Relaxed structures from a DFT study of Ni at the (10-12)[1-210] symmetric tilt grain boundary in hcp Ru

They can include metastable forms and reference structures, such as a clean host or a free molecule. Learned potentials proposed many of the starting structures, and made any amorphous part.

A periodic cell (1 Ni and 127 Ru atoms), relaxed in r2SCAN with the first 24 atoms held:
128
Lattice="5.4082 6.3328 0 -5.4082 6.3328 0 0 0 25.3881" pbc="T T T"
Ru 0 1.257 0
Ru -2.704 3.847 0
Ru 0 3.847 0
Ru 2.704 3.847 0
Ru -2.704 7.59 0
Ru 0 7.59 0
Ru 2.704 7.59 0
Ru 0 10.18 0
Ru -4.056 5.699 1.309
Ru -1.352 5.699 1.309
Ru 1.352 5.699 1.309
Ru 4.056 5.699 1.309
Ru -1.352 2.967 1.952
Ru 1.352 2.968 1.952
Ru -1.352 9.3 1.952
Ru 1.352 9.3 1.952
Ru -1.352 2.967 23.436
Ru 1.352 2.968 23.436
Ru -1.352 9.3 23.436
Ru 1.352 9.3 23.436
Ru -4.056 5.699 24.079
Ru -1.352 5.699 24.079
Ru 1.352 5.699 24.079
Ru 4.056 5.699 24.079
Ru 0.001 0.97 2.926
Ru -2.704 7.302 2.927
Ru 0 7.302 2.925
Ru 2.705 7.303 2.925
Ru -2.704 4.721 3.451
Ru 0.001 4.722 3.45
Ru 2.705 4.723 3.451
Ru 0 11.055 3.45
Ru -1.352 2.733 4.535
Ru 1.353 2.731 4.538
Ru -1.353 9.064 4.538
Ru 1.351 9.066 4.535
Ru -4.056 6.474 5.033
Ru -1.351 6.474 5.033
Ru 1.353 6.477 5.031
Ru 4.056 6.477 5.032
Ru -2.703 4.463 6.083
Ru 0.003 4.461 6.087
Ru 2.705 4.457 6.092
Ru -0.001 10.793 6.087
Ru 0.001 1.864 6.63
Ru -2.703 8.195 6.635
Ru 0.001 8.197 6.63
Ru 2.705 8.192 6.629
Ru -4.059 6.183 7.678
Ru -1.347 6.183 7.678
Ru 1.351 6.181 7.684
Ru 4.06 6.181 7.684
Ru -1.349 3.592 8.174
Ru 1.352 3.594 8.185
Ru -1.348 9.927 8.185
Ru 1.354 9.925 8.173
Ru 0.003 1.597 9.269
Ru -2.702 7.933 9.273
Ru 0 7.93 9.269
Ru 2.706 7.931 9.254
Ru 2.706 5.35 9.792
Ru -2.702 5.359 9.784
Ru -0.001 5.351 9.801
Ru 0.004 11.685 9.801
Ru -1.361 3.362 10.747
Ru 1.364 9.694 10.746
Ru 1.382 3.355 10.777
Ru -1.379 9.688 10.777
Ru -4.045 6.979 11.385
Ru -1.357 6.979 11.385
Ru 1.363 6.963 11.389
Ru 4.051 6.963 11.389
Ru -0.001 2.483 12.694
Ru 2.708 5.012 12.691
Ru -2.7 5.07 12.692
Ru 0.008 5.075 12.693
Ni -2.702 8.765 12.695
Ru 0.009 8.816 12.695
Ru 2.707 8.811 12.694
Ru -0.001 11.408 12.693
Ru -4.046 6.977 14.002
Ru -1.357 6.978 14.003
Ru 1.363 6.961 13.999
Ru 4.051 6.962 13.999
Ru -1.361 3.363 14.641
Ru 1.383 3.357 14.611
Ru -1.378 9.69 14.611
Ru 1.366 9.696 14.641
Ru -2.702 5.36 15.607
Ru 0 5.352 15.589
Ru 2.706 5.35 15.598
Ru 0.004 11.685 15.589
Ru 0.004 1.598 16.118
Ru -2.702 7.934 16.114
Ru 0.001 7.931 16.118
Ru 2.706 7.931 16.132
Ru -1.35 3.592 17.215
Ru 1.352 3.594 17.203
Ru -1.349 9.926 17.203
Ru 1.353 9.925 17.215
Ru -4.058 6.185 17.711
Ru -1.347 6.185 17.71
Ru 1.351 6.183 17.704
Ru 4.06 6.183 17.704
Ru 0.001 1.864 18.759
Ru -2.703 8.195 18.754
Ru 0.002 8.197 18.759
Ru 2.706 8.192 18.761
Ru -2.703 4.464 19.304
Ru 0.002 4.461 19.299
Ru 2.705 4.458 19.295
Ru -0.001 10.794 19.3
Ru -4.056 6.473 20.355
Ru -1.35 6.473 20.355
Ru 1.353 6.476 20.356
Ru 4.057 6.475 20.356
Ru 1.354 2.732 20.85
Ru -1.351 2.733 20.853
Ru -1.351 9.065 20.85
Ru 1.353 9.066 20.853
Ru -2.704 4.721 21.938
Ru 0.001 4.722 21.939
Ru 2.705 4.722 21.938
Ru 0 11.055 21.939
Ru 0 0.97 22.461
Ru -2.704 7.302 22.46
Ru 0 7.302 22.46
Ru 2.705 7.303 22.461

A periodic cell (1 Ni and 127 Ru atoms), relaxed in r2SCAN with the first 24 atoms held:
128
Lattice="5.4082 6.3328 0 -5.4082 6.3328 0 0 0 25.3881" pbc="T T T"
Ru 0 1.257 0
Ru -2.704 3.847 0
Ru 0 3.847 0
Ru 2.704 3.847 0
Ru -2.704 7.59 0
Ru 0 7.59 0
Ru 2.704 7.59 0
Ru 0 10.18 0
Ru -4.056 5.699 1.309
Ru -1.352 5.699 1.309
Ru 1.352 5.699 1.309
Ru 4.056 5.699 1.309
Ru -1.352 2.967 1.952
Ru 1.352 2.968 1.952
Ru -1.352 9.3 1.952
Ru 1.352 9.3 1.952
Ru -1.352 2.967 23.436
Ru 1.352 2.968 23.436
Ru -1.352 9.3 23.436
Ru 1.352 9.3 23.436
Ru -4.056 5.699 24.079
Ru -1.352 5.699 24.079
Ru 1.352 5.699 24.079
Ru 4.056 5.699 24.079
Ru 0 0.973 2.921
Ru -2.704 7.304 2.923
Ru 0.001 7.304 2.923
Ru 2.705 7.306 2.921
Ru -2.704 4.726 3.445
Ru 0.001 4.726 3.445
Ru 2.704 4.725 3.447
Ru 0.001 11.058 3.446
Ru -1.352 2.732 4.535
Ru 1.352 2.735 4.534
Ru -1.352 9.065 4.537
Ru 1.351 9.068 4.534
Ru -4.056 6.474 5.036
Ru -1.351 6.474 5.026
Ru 1.353 6.474 5.036
Ru 4.057 6.476 5.029
Ru -2.704 4.464 6.078
Ru 0.002 4.464 6.078
Ru 2.709 4.459 6.079
Ru -0.004 10.792 6.079
Ru 0.001 1.865 6.62
Ru -2.701 8.196 6.625
Ru -0.001 8.196 6.625
Ru 2.706 8.198 6.62
Ru -4.048 6.196 7.691
Ru -1.351 6.181 7.671
Ru 1.346 6.196 7.691
Ru 4.058 6.178 7.675
Ru -1.35 3.591 8.162
Ru 1.355 3.595 8.169
Ru -1.35 9.937 8.175
Ru 1.354 9.927 8.169
Ru 0.002 1.599 9.254
Ru -2.698 7.933 9.256
Ru -0.003 7.933 9.257
Ru 2.705 7.932 9.254
Ru -2.694 5.353 9.778
Ru -0.008 5.353 9.778
Ru 2.721 5.351 9.768
Ru -0.014 11.684 9.767
Ru -1.351 3.356 10.729
Ru 1.37 3.369 10.745
Ni -1.35 9.709 10.708
Ru 1.336 9.701 10.745
Ru -1.349 6.946 11.408
Ru 4.059 6.942 11.39
Ru -4.056 6.951 11.382
Ru 1.357 6.952 11.383
Ru -2.669 8.822 12.646
Ru -0.029 8.822 12.646
Ru -0.019 2.481 12.682
Ru -2.7 5.067 12.694
Ru 0.002 5.067 12.694
Ru 2.704 5.079 12.714
Ru 2.729 8.813 12.682
Ru 0.008 11.411 12.715
Ru -4.048 6.978 13.99
Ru -1.35 6.965 14.006
Ru 1.349 6.978 13.99
Ru 4.058 6.97 14.003
Ru 1.361 3.346 14.623
Ru -1.35 3.357 14.643
Ru -1.35 9.683 14.629
Ru 1.348 9.679 14.623
Ru -2.709 5.35 15.605
Ru 0.008 5.35 15.604
Ru 2.703 5.348 15.604
Ru 0.005 11.681 15.604
Ru 0.005 1.6 16.133
Ru -2.703 7.935 16.129
Ru 0.002 7.934 16.129
Ru 2.703 7.933 16.133
Ru -1.351 3.591 17.218
Ru 1.354 3.595 17.214
Ru -1.351 9.929 17.216
Ru 1.353 9.927 17.214
Ru -4.055 6.184 17.712
Ru -1.35 6.183 17.71
Ru 1.353 6.184 17.712
Ru 4.058 6.186 17.709
Ru 0.002 1.863 18.766
Ru -2.702 8.195 18.765
Ru 0.001 8.195 18.765
Ru 2.706 8.195 18.766
Ru -2.704 4.462 19.305
Ru 0.001 4.462 19.305
Ru 2.704 4.461 19.305
Ru 0.001 10.794 19.305
Ru -4.055 6.473 20.357
Ru -1.351 6.472 20.356
Ru 1.353 6.473 20.358
Ru 4.057 6.472 20.356
Ru -1.351 2.732 20.855
Ru 1.354 2.732 20.854
Ru -1.351 9.065 20.853
Ru 1.353 9.065 20.854
Ru -2.704 4.723 21.942
Ru 0.001 4.723 21.942
Ru 2.705 4.724 21.942
Ru 0.001 11.056 21.942
Ru 0 0.971 22.463
Ru -2.703 7.304 22.464
Ru 0 7.304 22.463
Ru 2.705 7.304 22.463

A periodic cell (1 Ni and 127 Ru atoms), relaxed in r2SCAN with the first 24 atoms held:
128
Lattice="5.4082 6.3328 0 -5.4082 6.3328 0 0 0 25.3881" pbc="T T T"
Ru 0 1.257 0
Ru -2.704 3.847 0
Ru 0 3.847 0
Ru 2.704 3.847 0
Ru -2.704 7.59 0
Ru 0 7.59 0
Ru 2.704 7.59 0
Ru 0 10.18 0
Ru -4.056 5.699 1.309
Ru -1.352 5.699 1.309
Ru 1.352 5.699 1.309
Ru 4.056 5.699 1.309
Ru -1.352 2.967 1.952
Ru 1.352 2.968 1.952
Ru -1.352 9.3 1.952
Ru 1.352 9.3 1.952
Ru -1.352 2.967 23.436
Ru 1.352 2.968 23.436
Ru -1.352 9.3 23.436
Ru 1.352 9.3 23.436
Ru -4.056 5.699 24.079
Ru -1.352 5.699 24.079
Ru 1.352 5.699 24.079
Ru 4.056 5.699 24.079
Ru 0 0.971 2.923
Ru -2.704 7.307 2.918
Ru 0.001 7.304 2.923
Ru 2.704 7.302 2.927
Ru -0.001 4.726 3.446
Ru 0.002 11.058 3.446
Ru -2.704 4.72 3.45
Ru 2.705 4.726 3.451
Ru -1.349 2.734 4.535
Ru 1.352 2.736 4.533
Ru -1.352 9.069 4.533
Ru 1.349 9.067 4.534
Ru -4.056 6.48 5.026
Ru -1.351 6.48 5.026
Ru 1.35 6.476 5.028
Ru 4.059 6.476 5.028
Ru -2.703 4.465 6.077
Ru -0.001 4.462 6.082
Ru 2.705 4.466 6.08
Ru 0.003 10.795 6.082
Ru 0.009 1.874 6.63
Ru -2.703 8.201 6.625
Ru -0.006 8.207 6.63
Ru 2.706 8.195 6.623
Ru -4.049 6.187 7.672
Ru -1.356 6.186 7.672
Ru 1.36 6.203 7.669
Ru 4.052 6.203 7.67
Ru -1.354 3.594 8.166
Ru 1.353 3.605 8.173
Ru -1.349 9.938 8.172
Ru 1.359 9.926 8.166
Ru 2.706 7.913 9.234
Ru 0.004 1.603 9.259
Ru -2.702 7.945 9.252
Ru 0 7.936 9.259
Ni 2.705 5.356 9.731
Ru -2.702 5.358 9.776
Ru 0.007 5.357 9.772
Ru -0.004 11.689 9.773
Ru -1.359 3.361 10.74
Ru 1.362 9.693 10.74
Ru 1.374 3.405 10.751
Ru -1.37 9.739 10.751
Ru 1.367 6.94 11.37
Ru 4.047 6.94 11.37
Ru -4.047 6.962 11.385
Ru -1.356 6.962 11.385
Ru -0.004 2.461 12.669
Ru -2.7 5.061 12.688
Ru 0.006 5.054 12.686
Ru -2.701 8.808 12.692
Ru 0.01 8.795 12.669
Ru 2.708 8.799 12.686
Ru 0.001 11.387 12.686
Ru 2.708 5.047 12.768
Ru -4.054 6.954 14.005
Ru -1.35 6.954 14.005
Ru 1.35 6.958 13.999
Ru 4.063 6.958 13.999
Ru -1.348 3.347 14.636
Ru 1.348 3.344 14.639
Ru -1.343 9.676 14.639
Ru 1.352 9.68 14.635
Ru -2.702 5.344 15.61
Ru 0.001 5.345 15.609
Ru 2.706 5.337 15.595
Ru 0.003 11.677 15.609
Ru -0.001 1.59 16.131
Ru -2.702 7.924 16.133
Ru 0.004 7.923 16.131
Ru 2.706 7.927 16.133
Ru -1.35 3.586 17.219
Ru 1.353 3.584 17.218
Ru -1.351 9.917 17.219
Ru 1.353 9.919 17.219
Ru -4.055 6.178 17.715
Ru -1.351 6.178 17.715
Ru 1.355 6.177 17.714
Ru 4.056 6.177 17.714
Ru 0.002 1.857 18.767
Ru -2.703 8.19 18.767
Ru 0.001 8.19 18.767
Ru 2.706 8.189 18.765
Ru -2.704 4.457 19.308
Ru 0.001 4.456 19.306
Ru 2.705 4.458 19.307
Ru 0 10.788 19.306
Ru -4.056 6.469 20.36
Ru -1.351 6.469 20.36
Ru 1.353 6.469 20.36
Ru 4.057 6.469 20.36
Ru -1.351 2.729 20.854
Ru 1.353 2.729 20.855
Ru -1.351 9.062 20.855
Ru 1.353 9.062 20.854
Ru -2.704 4.72 21.942
Ru 0 4.721 21.943
Ru 2.705 4.721 21.943
Ru 0.001 11.054 21.943
Ru 0.001 0.97 22.464
Ru -2.704 7.303 22.465
Ru 0 7.302 22.464
Ru 2.704 7.302 22.464

A periodic cell (1 Ni and 127 Ru atoms), relaxed in r2SCAN with the first 24 atoms held:
128
Lattice="5.4082 6.3328 0 -5.4082 6.3328 0 0 0 25.3881" pbc="T T T"
Ru 0 1.257 0
Ru -2.704 3.847 0
Ru 0 3.847 0
Ru 2.704 3.847 0
Ru -2.704 7.59 0
Ru 0 7.59 0
Ru 2.704 7.59 0
Ru 0 10.18 0
Ru -4.056 5.699 1.309
Ru -1.352 5.699 1.309
Ru 1.352 5.699 1.309
Ru 4.056 5.699 1.309
Ru -1.352 2.967 1.952
Ru 1.352 2.968 1.952
Ru -1.352 9.3 1.952
Ru 1.352 9.3 1.952
Ru -1.352 2.967 23.436
Ru 1.352 2.968 23.436
Ru -1.352 9.3 23.436
Ru 1.352 9.3 23.436
Ru -4.056 5.699 24.079
Ru -1.352 5.699 24.079
Ru 1.352 5.699 24.079
Ru 4.056 5.699 24.079
Ru 0.001 0.974 2.921
Ru -2.704 7.306 2.922
Ru 0 7.305 2.922
Ru 2.704 7.307 2.921
Ru -2.704 4.726 3.446
Ru 0.001 4.726 3.446
Ru 2.705 4.727 3.447
Ru 0 11.06 3.447
Ru -1.352 2.738 4.533
Ru 1.353 2.737 4.536
Ru -1.352 9.068 4.54
Ru 1.351 9.069 4.536
Ru -4.056 6.482 5.028
Ru -1.351 6.482 5.032
Ru 1.353 6.482 5.028
Ru 4.057 6.478 5.029
Ru -2.703 4.47 6.08
Ru 0.001 4.469 6.08
Ru 2.702 4.467 6.081
Ru 0.005 10.8 6.081
Ru 0.003 1.87 6.624
Ru -2.703 8.199 6.631
Ru 0.002 8.2 6.631
Ru 2.704 8.203 6.624
Ru -4.054 6.188 7.679
Ru -1.351 6.189 7.679
Ru 1.353 6.188 7.679
Ru 4.058 6.191 7.672
Ru -1.35 3.595 8.168
Ru 1.347 3.605 8.181
Ru -1.35 9.937 8.17
Ru 1.361 9.938 8.181
Ru 0 1.606 9.257
Ru 2.707 7.939 9.257
Ru -2.689 7.953 9.269
Ru -0.012 7.953 9.269
Ru -2.696 5.37 9.787
Ru -0.005 5.371 9.787
Ru 2.706 5.362 9.77
Ru 0.002 11.695 9.77
Ru -1.35 3.381 10.739
Ru -1.351 9.711 10.731
Ru 1.35 3.366 10.754
Ru 1.356 9.698 10.754
Ru -4.051 6.949 11.386
Ni -1.349 6.929 11.375
Ru 1.352 6.949 11.386
Ru 4.059 6.947 11.395
Ru -0.018 2.463 12.687
Ru -2.689 5.042 12.712
Ru -0.008 5.042 12.71
Ru 2.706 5.047 12.689
Ru -2.669 8.77 12.664
Ru -0.029 8.77 12.665
Ru 2.728 8.796 12.687
Ru 0.005 11.379 12.691
Ru -4.052 6.946 13.997
Ru 1.353 6.946 13.998
Ru 4.058 6.948 14.008
Ru -1.35 6.968 14.003
Ru -1.35 3.344 14.645
Ru 1.361 3.352 14.609
Ru -1.35 9.668 14.632
Ru 1.348 9.684 14.609
Ru -2.704 5.338 15.607
Ru 0.005 5.338 15.607
Ru 2.705 5.34 15.606
Ru 0.004 11.672 15.606
Ru 0.005 1.588 16.129
Ru -2.699 7.921 16.131
Ru -0.002 7.921 16.131
Ru 2.703 7.921 16.129
Ru -1.351 3.578 17.22
Ru 1.353 3.582 17.203
Ru -1.351 9.917 17.215
Ru 1.353 9.915 17.203
Ru -4.056 6.177 17.712
Ru -1.351 6.173 17.711
Ru 1.354 6.177 17.712
Ru 4.058 6.175 17.708
Ru 0.003 1.856 18.765
Ru -2.704 8.188 18.764
Ru 0.002 8.188 18.764
Ru 2.705 8.188 18.764
Ru -2.705 4.455 19.304
Ru 0.002 4.455 19.304
Ru 2.705 4.455 19.304
Ru 0.001 10.788 19.304
Ru -4.055 6.468 20.358
Ru -1.351 6.467 20.357
Ru 1.352 6.467 20.358
Ru 4.057 6.47 20.358
Ru -1.351 2.727 20.851
Ru 1.354 2.728 20.852
Ru -1.351 9.061 20.852
Ru 1.352 9.06 20.852
Ru -2.704 4.72 21.941
Ru 0.001 4.72 21.941
Ru 2.705 4.72 21.942
Ru 0.001 11.053 21.941
Ru 0 0.969 22.463
Ru -2.703 7.302 22.463
Ru 0 7.301 22.462
Ru 2.705 7.302 22.463

A periodic cell (1 Ni and 127 Ru atoms), relaxed in r2SCAN with the first 24 atoms held:
128
Lattice="5.4082 6.3328 0 -5.4082 6.3328 0 0 0 25.3881" pbc="T T T"
Ru 0 1.257 0
Ru -2.704 3.847 0
Ru 0 3.847 0
Ru 2.704 3.847 0
Ru -2.704 7.59 0
Ru 0 7.59 0
Ru 2.704 7.59 0
Ru 0 10.18 0
Ru -4.056 5.699 1.309
Ru -1.352 5.699 1.309
Ru 1.352 5.699 1.309
Ru 4.056 5.699 1.309
Ru -1.352 2.967 1.952
Ru 1.352 2.968 1.952
Ru -1.352 9.3 1.952
Ru 1.352 9.3 1.952
Ru -1.352 2.967 23.436
Ru 1.352 2.968 23.436
Ru -1.352 9.3 23.436
Ru 1.352 9.3 23.436
Ru -4.056 5.699 24.079
Ru -1.352 5.699 24.079
Ru 1.352 5.699 24.079
Ru 4.056 5.699 24.079
Ru 0 0.972 2.92
Ru -2.704 7.303 2.925
Ru 0 7.305 2.92
Ru 2.705 7.302 2.925
Ru -2.704 4.722 3.445
Ru 2.705 4.721 3.447
Ru 0 4.721 3.456
Ru 0.001 11.053 3.456
Ru -1.353 2.733 4.533
Ru 1.356 2.73 4.532
Ru -1.356 9.063 4.532
Ru 1.353 9.066 4.533
Ru -4.055 6.473 5.026
Ru -1.352 6.474 5.026
Ru 1.353 6.478 5.024
Ru 4.057 6.478 5.024
Ru -2.703 4.459 6.078
Ru -0.006 4.473 6.09
Ru 2.705 4.46 6.076
Ru 0.008 10.806 6.09
Ru 0.002 1.863 6.625
Ru -2.702 8.214 6.627
Ru 0 8.195 6.625
Ru 2.705 8.191 6.62
Ru -4.049 6.186 7.679
Ru -1.357 6.186 7.68
Ru 1.354 6.178 7.671
Ru 4.057 6.178 7.671
Ru -1.366 9.919 8.15
Ru -1.352 3.589 8.164
Ru 1.37 3.587 8.15
Ru 1.356 9.922 8.164
Ru 0.015 1.599 9.249
Ni -2.703 7.928 9.246
Ru -0.012 7.932 9.248
Ru 2.706 7.929 9.248
Ru 2.705 5.347 9.775
Ru -2.703 5.371 9.794
Ru 0.001 5.353 9.777
Ru 0.003 11.686 9.777
Ru 1.361 3.348 10.722
Ru -1.358 3.363 10.739
Ru -1.358 9.682 10.722
Ru 1.359 9.696 10.739
Ru -4.048 6.942 11.384
Ru -1.354 6.943 11.383
Ru 1.359 6.961 11.378
Ru 4.055 6.961 11.377
Ru 0.006 2.475 12.68
Ru -2.7 5.055 12.691
Ru 0.009 5.065 12.66
Ru 2.708 5.068 12.695
Ru -2.701 8.81 12.676
Ru 0 8.808 12.681
Ru 2.707 8.805 12.691
Ru -0.002 11.398 12.662
Ru -4.056 6.954 13.998
Ru -1.348 6.954 13.998
Ru 1.351 6.955 13.997
Ru 4.061 6.956 13.997
Ru -1.348 3.354 14.638
Ru 1.356 3.353 14.637
Ru -1.352 9.685 14.636
Ru 1.353 9.687 14.639
Ru -2.702 5.35 15.61
Ru 2.706 5.349 15.609
Ru 0.002 5.351 15.61
Ru 0.001 11.683 15.609
Ru 0.002 1.598 16.13
Ru -2.703 7.929 16.127
Ru 0.001 7.931 16.13
Ru 2.706 7.933 16.13
Ru -1.351 3.589 17.22
Ru 1.353 3.59 17.22
Ru -1.351 9.923 17.221
Ru 1.353 9.922 17.22
Ru -4.055 6.181 17.714
Ru -1.351 6.181 17.714
Ru 1.354 6.182 17.714
Ru 4.058 6.182 17.714
Ru 0.002 1.86 18.766
Ru -2.703 8.193 18.765
Ru 0.001 8.193 18.766
Ru 2.706 8.193 18.765
Ru -2.703 4.46 19.307
Ru 0.001 4.46 19.307
Ru 2.705 4.461 19.308
Ru 0.001 10.793 19.307
Ru -4.055 6.472 20.36
Ru -1.351 6.472 20.36
Ru 1.353 6.472 20.36
Ru 4.057 6.472 20.36
Ru -1.351 2.731 20.855
Ru 1.353 2.731 20.854
Ru -1.351 9.064 20.854
Ru 1.353 9.064 20.855
Ru -2.703 4.722 21.944
Ru 0.001 4.722 21.943
Ru 2.705 4.723 21.944
Ru 0.001 11.055 21.943
Ru 0 0.971 22.464
Ru -2.704 7.303 22.465
Ru 0 7.303 22.464
Ru 2.704 7.303 22.465

A periodic cell (1 Ni and 127 Ru atoms), relaxed in r2SCAN with the first 24 atoms held:
128
Lattice="5.4082 6.3328 0 -5.4082 6.3328 0 0 0 25.3881" pbc="T T T"
Ru 0 1.257 0
Ru -2.704 3.847 0
Ru 0 3.847 0
Ru 2.704 3.847 0
Ru -2.704 7.59 0
Ru 0 7.59 0
Ru 2.704 7.59 0
Ru 0 10.18 0
Ru -4.056 5.699 1.309
Ru -1.352 5.699 1.309
Ru 1.352 5.699 1.309
Ru 4.056 5.699 1.309
Ru -1.352 2.967 1.952
Ru 1.352 2.968 1.952
Ru -1.352 9.3 1.952
Ru 1.352 9.3 1.952
Ru -1.352 2.967 23.436
Ru 1.352 2.968 23.436
Ru -1.352 9.3 23.436
Ru 1.352 9.3 23.436
Ru -4.056 5.699 24.079
Ru -1.352 5.699 24.079
Ru 1.352 5.699 24.079
Ru 4.056 5.699 24.079
Ru 0 0.971 2.921
Ru -2.704 7.303 2.924
Ru 0 7.303 2.921
Ru 2.704 7.304 2.92
Ru -2.704 4.724 3.445
Ru 0 4.723 3.445
Ru 2.705 4.723 3.445
Ru 0.001 11.056 3.444
Ru -1.352 2.734 4.53
Ru 1.351 2.733 4.532
Ru -1.351 9.066 4.532
Ru 1.352 9.067 4.53
Ru -4.056 6.477 5.025
Ru -1.351 6.477 5.025
Ru 1.352 6.475 5.025
Ru 4.057 6.475 5.025
Ru -2.703 4.46 6.079
Ru 0 4.462 6.076
Ru 2.706 4.461 6.076
Ru 0.002 10.795 6.076
Ru 0.001 1.861 6.626
Ru -2.703 8.195 6.622
Ru 0.001 8.194 6.626
Ru 2.705 8.196 6.62
Ru -4.055 6.184 7.673
Ru -1.352 6.183 7.672
Ru 1.353 6.184 7.667
Ru 4.057 6.184 7.667
Ru -1.35 3.593 8.164
Ru 1.354 3.592 8.161
Ru -1.349 9.925 8.161
Ru 1.354 9.926 8.163
Ru 2.706 7.93 9.248
Ru 0.004 1.603 9.266
Ru -2.703 7.929 9.254
Ru -0.001 7.936 9.266
Ru -2.703 5.347 9.783
Ru 0.001 5.356 9.78
Ru 2.706 5.364 9.759
Ru 0.001 11.688 9.78
Ru -1.351 3.358 10.744
Ru 1.354 3.364 10.745
Ru -1.352 9.697 10.745
Ru 1.352 9.691 10.743
Ru -4.049 6.961 11.388
Ru -1.354 6.961 11.388
Ru 1.367 6.959 11.376
Ru 4.046 6.96 11.376
Ru 0.004 2.474 12.695
Ru -2.701 5.066 12.692
Ru 0.026 5.059 12.69
Ni 2.706 5.054 12.691
Ru -2.702 8.836 12.694
Ru 0.003 8.807 12.695
Ru 2.706 8.811 12.694
Ru -0.02 11.391 12.69
Ru -4.05 6.959 13.999
Ru -1.355 6.959 13.999
Ru 1.366 6.957 14.011
Ru 4.046 6.958 14.011
Ru -1.35 3.359 14.644
Ru 1.356 3.365 14.643
Ru -1.352 9.697 14.643
Ru 1.353 9.692 14.645
Ru -2.702 5.347 15.607
Ru 0.002 5.356 15.61
Ru 2.706 5.364 15.632
Ru 0.001 11.689 15.61
Ru 0.004 1.603 16.12
Ru -2.703 7.93 16.132
Ru -0.001 7.937 16.12
Ru 2.706 7.931 16.138
Ru -1.351 3.592 17.225
Ru 1.352 3.592 17.227
Ru -1.35 9.925 17.227
Ru 1.353 9.925 17.225
Ru -4.055 6.185 17.716
Ru -1.351 6.185 17.716
Ru 1.354 6.186 17.721
Ru 4.057 6.186 17.721
Ru 0.002 1.861 18.763
Ru -2.702 8.195 18.767
Ru 0.001 8.194 18.763
Ru 2.705 8.196 18.769
Ru -2.703 4.46 19.308
Ru -0.001 4.463 19.311
Ru 2.705 4.462 19.31
Ru 0.002 10.795 19.311
Ru -4.056 6.476 20.363
Ru -1.351 6.475 20.363
Ru 1.352 6.474 20.363
Ru 4.057 6.474 20.363
Ru -1.351 2.734 20.858
Ru 1.352 2.733 20.855
Ru -1.35 9.066 20.855
Ru 1.354 9.067 20.858
Ru -2.703 4.724 21.944
Ru 0.001 4.723 21.944
Ru 2.705 4.723 21.944
Ru 0.001 11.056 21.945
Ru 0 0.971 22.465
Ru -2.704 7.303 22.463
Ru 0 7.303 22.465
Ru 2.704 7.305 22.467

A slab (1 Ni and 128 Ru atoms, net moment 0.5 μB), relaxed in r2SCAN with the first 24 atoms held:
129
Lattice="5.4082 6.3328 0 -5.4082 6.3328 0 0 0 37.48" pbc="T T F"
Ru -1.355 2.979 18.369
Ru 1.349 2.979 18.369
Ru -1.355 9.312 18.369
Ru 1.349 9.312 18.369
Ru -4.059 5.704 19.002
Ru -1.355 5.704 19.002
Ru 1.349 5.704 19.002
Ru 4.053 5.704 19.002
Ru -0.003 1.263 20.306
Ru -2.707 3.853 20.322
Ru -0.003 3.853 20.322
Ru 2.701 3.853 20.322
Ru -2.707 7.596 20.306
Ru -0.003 7.596 20.306
Ru 2.701 7.596 20.306
Ru -0.003 10.186 20.322
Ru -4.059 5.711 21.623
Ru -1.355 5.711 21.623
Ru 1.349 5.712 21.623
Ru 4.053 5.711 21.623
Ru -1.355 2.977 22.276
Ru 1.349 2.977 22.276
Ru -1.355 9.31 22.276
Ru 1.349 9.31 22.276
Ni 1.352 4.148 6.114
Ru -4.058 6.786 6.478
Ru -1.359 6.797 6.484
Ru 1.351 6.762 6.492
Ru 4.06 6.796 6.484
Ru -0.007 2.454 7.425
Ru -2.697 8.788 7.425
Ru 0 8.775 7.444
Ru 2.704 8.775 7.444
Ru -2.706 5.09 7.911
Ru -0.027 5.08 7.903
Ru 2.731 5.079 7.904
Ru 0 11.422 7.911
Ru -4.057 7.072 8.94
Ru 1.351 7.08 8.95
Ru -1.351 7.062 8.961
Ru 4.054 7.062 8.961
Ru -1.354 3.331 9.517
Ru 1.351 3.329 9.519
Ru -1.352 9.662 9.517
Ru 1.351 9.669 9.515
Ru -2.707 5.333 10.545
Ru 0 11.665 10.545
Ru -0.002 5.327 10.552
Ru 2.704 5.327 10.552
Ru 0 1.597 11.069
Ru -2.706 7.929 11.069
Ru 0 7.928 11.075
Ru 2.702 7.928 11.075
Ru -1.354 3.613 12.14
Ru 1.35 3.615 12.14
Ru -1.353 9.945 12.14
Ru 1.35 9.949 12.141
Ru -4.058 6.196 12.647
Ru -1.354 6.196 12.646
Ru 4.054 6.195 12.646
Ru 1.35 6.199 12.652
Ru -0.003 1.873 13.699
Ru -2.705 8.205 13.699
Ru -0.002 8.205 13.7
Ru 2.702 8.205 13.7
Ru -2.706 4.466 14.234
Ru -0.002 4.468 14.236
Ru 2.702 4.468 14.236
Ru -0.002 10.799 14.234
Ru -4.059 6.484 15.287
Ru -1.355 6.483 15.286
Ru 1.35 6.482 15.287
Ru 4.054 6.483 15.286
Ru -1.354 2.739 15.786
Ru 1.35 2.74 15.787
Ru -1.355 9.072 15.786
Ru 1.35 9.072 15.787
Ru -2.706 4.73 16.863
Ru -0.002 4.73 16.863
Ru 2.703 4.73 16.863
Ru -0.002 11.063 16.863
Ru -0.003 0.981 17.398
Ru -2.707 7.314 17.398
Ru -0.003 7.313 17.398
Ru 2.701 7.313 17.398
Ru -0.003 0.98 23.232
Ru -2.707 7.313 23.232
Ru -0.003 7.313 23.232
Ru 2.701 7.313 23.232
Ru -2.706 4.73 23.767
Ru -0.002 4.73 23.767
Ru 2.702 4.73 23.766
Ru -0.002 11.063 23.767
Ru -1.354 2.743 24.86
Ru 1.35 2.743 24.86
Ru -1.354 9.075 24.86
Ru 1.35 9.075 24.86
Ru -4.058 6.49 25.331
Ru -1.354 6.49 25.33
Ru 1.35 6.49 25.33
Ru 4.054 6.49 25.33
Ru -2.706 4.472 26.396
Ru -0.002 4.472 26.396
Ru 2.702 4.472 26.396
Ru -0.002 10.805 26.396
Ru -0.002 1.861 26.943
Ru -2.706 8.194 26.943
Ru -0.002 8.194 26.943
Ru 2.702 8.194 26.943
Ru -4.057 6.204 27.969
Ru -1.353 6.204 27.969
Ru 1.351 6.204 27.969
Ru 4.055 6.204 27.969
Ru -1.355 3.608 28.525
Ru 1.349 3.608 28.525
Ru -1.355 9.941 28.525
Ru 1.349 9.941 28.525
Ru -0.002 1.622 29.576
Ru -2.706 7.955 29.576
Ru -0.002 7.955 29.576
Ru 2.702 7.955 29.576
Ru -2.705 5.313 30.031
Ru -0.001 5.313 30.031
Ru 2.703 5.313 30.031
Ru -0.001 11.646 30.031
Ru -1.354 3.325 30.985
Ru 1.35 3.325 30.985
Ru -1.354 9.658 30.985
Ru 1.35 9.658 30.985
